Relaxed crystal structures

AgV(SO4)2 (C2/m), relaxed in r2SCAN+U:
{"group": "C2/m", "cell": {"a": 8.147, "b": 5.187, "c": 7.293, "beta": 88.98}, "sites": [["Ag", "2a", 0, 0, 0], ["V", "2c", 0, 0, 0.5], ["S", "4i", 0.3545, 0, 0.7153], ["O", "4i", 0.239, 0, 0.5628], ["O", "4i", 0.2786, 0, 0.8957], ["O", "8j", 0.0362, 0.2677, 0.3047]]}

V(SO4)2 (P1), relaxed in r2SCAN+U:
{"group": "P1", "cell": {"a": 8.161, "b": 8.216, "c": 8.699, "alpha": 117.21, "beta": 90.6, "gamma": 119.67}, "sites": [["V", "1a", 0, 0, 0], ["V", "1a", 0.1926, 0.4248, 0.6232], ["V", "1a", 0.4939, 0.9918, 0.4883], ["S", "1a", 0.1074, 0.4914, 0.3037], ["S", "1a", 0.3066, 0.2103, 0.8011], ["S", "1a", 0.3687, 0.1959, 0.3062], ["S", "1a", 0.5879, 0.9146, 0.8116], ["S", "1a", 0.8207, 0.9457, 0.3181], ["S", "1a", 0.8854, 0.5031, 0.818], ["O", "1a", 0.0828, 0.5624, 0.7806], ["O", "1a", 0.1383, 0.3233, 0.1671], ["O", "1a", 0.1564, 0.055, 0.8521], ["O", "1a", 0.1916, 0.0081, 0.1381], ["O", "1a", 0.1973, 0.2925, 0.7522], ["O", "1a", 0.2001, 0.5433, 0.4879], ["O", "1a", 0.2446, 0.7014, 0.3137], ["O", "1a", 0.2897, 0.2608, 0.4588], ["O", "1a", 0.322, 0.0609, 0.6314], ["O", "1a", 0.4491, 0.0789, 0.3386], ["O", "1a", 0.474, 0.6772, 0.7536], ["O", "1a", 0.4859, 0.3873, 0.9435], ["O", "1a", 0.5126, 0.37, 0.2885], ["O", "1a", 0.5255, 0.0385, 0.9382], ["O", "1a", 0.5589, 0.9151, 0.6351], ["O", "1a", 0.6109, 0.8628, 0.3151], ["O", "1a", 0.722, 0.3041, 0.6504], ["O", "1a", 0.8004, 0.0025, 0.8658], ["O", "1a", 0.8334, 0.9501, 0.1457], ["O", "1a", 0.8674, 0.6859, 0.8388], ["O", "1a", 0.8847, 0.484, 0.9718], ["O", "1a", 0.8868, 0.8229, 0.3344], ["O", "1a", 0.9074, 0.4221, 0.2791], ["O", "1a", 0.9323, 0.184, 0.469]]}

Ag7V18O48 (P1), relaxed in r2SCAN+U:
{"group": "P1", "cell": {"a": 8.198, "b": 10.29, "c": 12.644, "alpha": 66.22, "beta": 82.28, "gamma": 69.97}, "sites": [["Ag", "1a", 0, 0, 0], ["Ag", "1a", 0.038, 0.615, 0.2886], ["Ag", "1a", 0.2891, 0.0743, 0.6405], ["Ag", "1a", 0.3329, 0.6653, 0.0007], ["Ag", "1a", 0.6237, 0.7424, 0.6384], ["Ag", "1a", 0.6646, 0.3292, 0.004], ["Ag", "1a", 0.9563, 0.4056, 0.6409], ["V", "1a", 0.0002, 0.4356, 0.1262], ["V", "1a", 0.287, 0.6358, 0.5151], ["V", "1a", 0.2878, 0.2122, 0.8621], ["V", "1a", 0.3039, 0.7823, 0.2391], ["V", "1a", 0.328, 0.9637, 0.4019], ["V", "1a", 0.3352, 0.5256, 0.7812], ["V", "1a", 0.338, 0.1043, 0.1312], ["V", "1a", 0.6149, 0.303, 0.5115], ["V", "1a", 0.6214, 0.8803, 0.8597], ["V", "1a", 0.6289, 0.4432, 0.2417], ["V", "1a", 0.6618, 0.6299, 0.4017], ["V", "1a", 0.6677, 0.1933, 0.7796], ["V", "1a", 0.6724, 0.772, 0.1237], ["V", "1a", 0.9486, 0.9674, 0.511], ["V", "1a", 0.9546, 0.5467, 0.8597], ["V", "1a", 0.9593, 0.1085, 0.2418], ["V", "1a", 0.9921, 0.2912, 0.4039], ["V", "1a", 1.0014, 0.8601, 0.779], ["O", "1a", 0.0672, 0.9601, 0.6457], ["O", "1a", 0.0804, 0.3954, 0.2767], ["O", "1a", 0.0903, 0.2898, 0.5078], ["O", "1a", 0.1098, 0.1054, 0.3965], ["O", "1a", 0.1127, 0.8671, 0.873], ["O", "1a", 0.116, 0.6658, 0.7809], ["O", "1a", 0.1197, 0.5346, 0.0501], ["O", "1a", 0.1189, 0.2346, 0.1494], ["O", "1a", 0.1659, 0.8332, 0.4958], ["O", "1a", 0.1689, 0.537, 0.5929], ["O", "1a", 0.1745, 0.4069, 0.8599], ["O", "1a", 0.1773, 0.205, 0.7678], ["O", "1a", 0.1744, 0.9626, 0.2503], ["O", "1a", 0.2041, 0.7825, 0.1354], ["O", "1a", 0.2172, 0.6714, 0.3677], ["O", "1a", 0.2197, 0.114, 0.9952], ["O", "1a", 0.4024, 0.626, 0.6469], ["O", "1a", 0.4076, 0.073, 0.2758], ["O", "1a", 0.4253, 0.9599, 0.5069], ["O", "1a", 0.4472, 0.7783, 0.3929], ["O", "1a", 0.4448, 0.5336, 0.8752], ["O", "1a", 0.4485, 0.3331, 0.7817], ["O", "1a", 0.4551, 0.9091, 0.1501], ["O", "1a", 0.4523, 0.2044, 0.0483], ["O", "1a", 0.4994, 0.5023, 0.495], ["O", "1a", 0.4982, 0.2056, 0.594], ["O", "1a", 0.507, 0.0735, 0.8597], ["O", "1a", 0.5108, 0.8727, 0.7656], ["O", "1a", 0.5142, 0.6331, 0.2469], ["O", "1a", 0.5301, 0.4501, 0.136], ["O", "1a", 0.5378, 0.3421, 0.3678], ["O", "1a", 0.5545, 0.7807, 0.9931], ["O", "1a", 0.7335, 0.293, 0.6456], ["O", "1a", 0.7514, 0.7325, 0.2777], ["O", "1a", 0.7603, 0.6235, 0.5079], ["O", "1a", 0.7799, 0.4408, 0.3937], ["O", "1a", 0.7778, 0.2023, 0.873], ["O", "1a", 0.7821, 0.9997, 0.781], ["O", "1a", 0.7961, 0.8676, 0.0468], ["O", "1a", 0.7959, 0.5644, 0.149], ["O", "1a", 0.8278, 0.1667, 0.4944], ["O", "1a", 0.8357, 0.8675, 0.5961], ["O", "1a", 0.8407, 0.7391, 0.8588], ["O", "1a", 0.8455, 0.5383, 0.7655], ["O", "1a", 0.8389, 0.2925, 0.2508], ["O", "1a", 0.8625, 0.1113, 0.1371], ["O", "1a", 0.8764, -0.0012, 0.3697], ["O", "1a", 0.8886, 0.4441, 0.9935]]}
